Relaxed structures from a DFT study of interstitial C at the metastable form of the coincidence interface of tetragonal MoSi2(110) with O-terminated α-quartz SiO2(0001)

They can include metastable forms and reference structures, such as a clean host or a free molecule. Learned potentials proposed many of the starting structures, and made any amorphous part.

A slab (Mo47O84Si129, net moment 3.6 μB), relaxed in r2SCAN with the first 48 atoms held:
260
Lattice="13.5521 0 0 6.7438 11.755 0 0 0 35.91" pbc="T T F"
Si 11.629 4.915 14.984
Si 16.412 6.561 15.229
Si 6.897 3.696 15.343
Si 12.889 10.057 15.307
Si 10.749 0.169 15.443
Si 2.037 1.526 15.464
O 11.441 3.391 15.498
Si 7.869 8.209 15.552
O 16.243 5.187 16.089
O 13.506 8.804 16.125
O 2.252 0.127 16.235
O 16.265 7.817 16.206
O 7.321 2.45 16.288
O 6.627 4.956 16.338
O 11.479 5.898 16.261
O 17.121 10.687 16.451
O 12.354 11.065 16.483
O 11.217 1.247 16.599
O 8.364 7.029 16.608
O 7.086 9.258 16.568
O 1.825 2.641 16.655
Si 11.406 2.902 17.094
Si 16.162 5.183 17.779
Si 13.852 8.949 17.808
Si 11.579 5.293 17.901
Si 15.999 10.393 17.863
Si 7.041 2.45 17.971
Si 7.023 5.032 18.02
Si 9.335 6.453 18.048
Si 6.999 10.368 17.986
Si 11.564 10.442 18.001
Si 2.583 2.683 18.193
Mo 13.804 3.891 18.23
Mo 16.165 7.792 18.203
Mo 9.335 11.605 18.162
Mo 18.325 11.553 18.248
Mo 4.813 3.811 18.348
Mo 9.316 3.824 18.268
Si 13.864 6.447 18.31
Mo 7.016 7.773 18.266
Mo 11.55 7.816 18.341
Mo 13.792 11.643 18.301
Si 9.194 1.23 18.445
Si 4.851 1.255 18.372
Si 4.839 6.353 18.38
Si 9.421 9.106 18.389
Si 18.327 9.046 18.489
Si 13.203 1.589 18.633
O 3.881 2.498 6.501
O 10.234 9.236 6.722
O 4.844 1.262 6.787
O 8.736 5.077 6.779
O 5.326 7.55 6.796
O 12.906 1.063 6.861
O 15.026 11.202 6.994
O 15.056 5.228 7.103
O 7.737 10.997 7.832
Si 4.485 2.3 7.989
O 8.23 6.04 7.973
O 17.543 9.39 7.968
Si 13.522 0.511 8.241
O 15.644 4.261 8.25
Si 9.961 9.831 8.202
Si 9.053 4.681 8.314
Si 5.045 8.122 8.28
O 9.099 11.272 8.271
O 16.187 9.05 8.384
Si 15.354 10.523 8.403
O 5.638 3.254 8.566
Si 14.59 5.44 8.641
O 10.539 4.729 8.886
O 6.379 8.696 8.98
O 9.107 8.715 9.008
O 11.328 10.263 8.958
O 14.405 1.55 9.114
O 8.252 3.502 9.059
O 13.104 5.115 9.105
O 12.28 0.009 9.153
O 3.604 1.774 9.213
O 14.006 10.099 9.207
O 4.314 7.112 9.312
O 16.299 11.527 9.261
O 15.157 6.665 9.513
Si 6.763 3.431 9.706
Si 7.731 8.614 9.849
Si 11.732 4.973 9.937
Si 2.192 1.687 9.991
Si 12.585 10.152 9.962
Si 17.696 11.649 10.051
Si 16.591 6.887 10.261
O 6.504 4.807 10.51
O 7.72 7.204 10.639
O 6.721 2.17 10.706
O 2.066 3.1 10.771
O 11.421 6.326 10.766
O 12.418 8.804 10.84
O 10.791 1.243 10.931
O 11.856 3.709 10.937
O 7.77 9.834 10.923
O 17.887 10.36 11.029
O 12.561 11.432 10.962
O 2.282 0.479 11.074
O 3.32 5.497 11.05
O 16.433 8.12 11.306
Si 7.166 5.937 11.452
Si 6.374 0.978 11.725
Si 11.922 7.545 11.701
Si 11.226 2.504 11.812
Si 2.562 4.262 11.755
Si 8.366 10.994 11.862
Si 17.179 9.343 12.059
O 8.472 5.297 12.172
O 14.732 4.816 12.389
O 7.761 0.604 12.496
O 6.014 6.389 12.494
O 9.907 3.071 12.575
O 13.177 7.024 12.581
O 10.684 8.015 12.656
O 7.103 11.533 12.725
O 5.235 1.491 12.768
O 3.616 3.658 12.814
O 9.529 10.407 12.838
O 12.354 1.991 12.863
O 16.082 10.188 12.913
O 18.323 8.71 13.033
Si 9.235 4.38 13.247
Si 14.056 5.914 13.349
Si 5.429 7.358 13.639
Si 15.216 11.386 13.561
Si 13.136 0.827 13.657
Si 4.444 2.579 13.665
Si 10.251 9.216 13.651
O 10.439 5.234 13.931
O 15.245 6.666 14.123
O 13.086 5.095 14.348
O 8.138 3.957 14.356
O 11.607 9.699 14.394
O 9.471 0.507 14.527
O 4.319 6.571 14.508
O 14.038 10.761 14.459
O 18.806 11.71 14.535
O 14.227 1.551 14.611
O 3.372 1.827 14.618
O 5.53 3.379 14.559
O 6.722 7.722 14.559
O 9.173 8.722 14.78
Mo 1.442 1.856 20.424
Si 8.218 3.176 20.432
Si 10.45 4.475 20.378
Si 14.954 4.502 20.421
Si 14.996 7.119 20.445
Si 12.707 8.432 20.437
Si 8.194 11.011 20.418
Si 12.714 10.995 20.432
Si 17.192 11.009 20.418
Si 3.674 0.538 20.473
Si 8.175 0.525 20.536
Mo 10.477 1.846 20.519
Mo 5.932 1.86 20.544
Si 3.692 3.2 20.492
Si 12.69 3.278 20.451
Si 5.945 4.451 20.456
Mo 3.679 5.804 20.536
Mo 8.198 5.799 20.47
Mo 12.717 5.816 20.492
Si 5.954 7.088 20.5
Si 10.465 7.107 20.464
Si 8.158 8.385 20.459
Si 17.176 8.395 20.547
Mo 5.941 9.704 20.541
Mo 14.97 9.704 20.541
Si 12.712 0.451 20.6
Mo 10.431 9.722 20.553
Si 4.828 1.217 22.724
Si 9.359 1.225 22.716
Si 13.863 1.234 22.742
Si 2.54 2.523 22.719
Mo 9.339 3.823 22.742
Mo 13.844 3.824 22.727
Si 7.08 5.137 22.712
Si 11.589 5.149 22.726
Si 16.099 5.14 22.748
Si 4.792 6.429 22.73
Si 9.306 6.427 22.692
Si 13.825 6.452 22.715
Mo 11.581 7.755 22.742
Si 9.319 9.058 22.726
Si 13.847 9.067 22.727
Si 18.361 9.055 22.743
Si 16.077 10.353 22.743
Si 7.073 2.518 22.753
Si 11.584 2.527 22.768
Mo 4.809 3.825 22.756
Mo 7.057 7.742 22.761
Mo 16.096 7.741 22.775
Si 7.058 10.344 22.764
Si 11.58 10.361 22.762
Mo 9.291 11.684 22.753
Mo 13.828 11.672 22.784
Mo 18.342 11.667 22.775
Si 10.454 7.113 24.924
Si 3.671 0.539 24.978
Si 12.701 0.543 25.029
Si 8.208 0.584 25.034
Mo 1.425 1.876 24.99
Mo 5.935 1.872 25.015
Si 3.686 3.176 25.035
Si 8.22 3.192 24.994
Si 5.915 4.454 24.995
Si 10.458 4.499 25.02
Si 14.961 4.499 25.008
Mo 3.675 5.776 24.996
Mo 8.192 5.787 24.985
Mo 12.706 5.814 24.985
Si 5.941 7.076 25.023
Si 14.973 7.138 25.022
Si 8.18 8.371 25.019
Si 12.734 8.432 25.049
Si 17.232 8.41 24.993
Mo 5.931 9.69 24.995
Mo 10.428 9.703 24.981
Mo 14.969 9.724 25.012
Si 8.17 11.001 25.02
Si 17.216 11.011 25.049
Mo 10.478 1.886 25.058
Si 12.704 3.204 25.072
Si 12.711 11.003 25.065
Si 13.785 1.393 27.144
Si 4.748 1.096 27.227
Si 2.572 2.334 27.226
Si 7.11 2.549 27.215
Mo 9.352 3.872 27.201
Mo 13.886 3.909 27.21
Si 7.014 5.035 27.185
Si 9.411 6.458 27.174
Mo 7.082 7.614 27.231
Mo 11.581 7.78 27.186
Mo 16.132 7.807 27.19
Si 7.041 10.112 27.243
Mo 9.216 11.598 27.198
Mo 13.798 11.716 27.249
Mo 18.367 11.667 27.241
Mo 4.787 3.755 27.276
Si 11.648 5.174 27.329
Si 16.145 5.314 27.27
Si 4.78 6.418 27.262
Si 13.9 6.475 27.28
Si 9.35 9.02 27.266
Si 18.392 8.993 27.268
Si 11.473 10.346 27.306
Si 16.055 10.411 27.273
Si 9.366 1.23 27.434
Mo 11.54 2.565 27.506
Mo 13.799 9.131 27.633
Si 7.089 11.71 28.929
Si 2.485 3.787 28.969
Si 8.145 5.871 29.035
Si 5.864 1.933 29.093
Si 12.742 7.252 29.325
Si 14.973 7.773 29.405
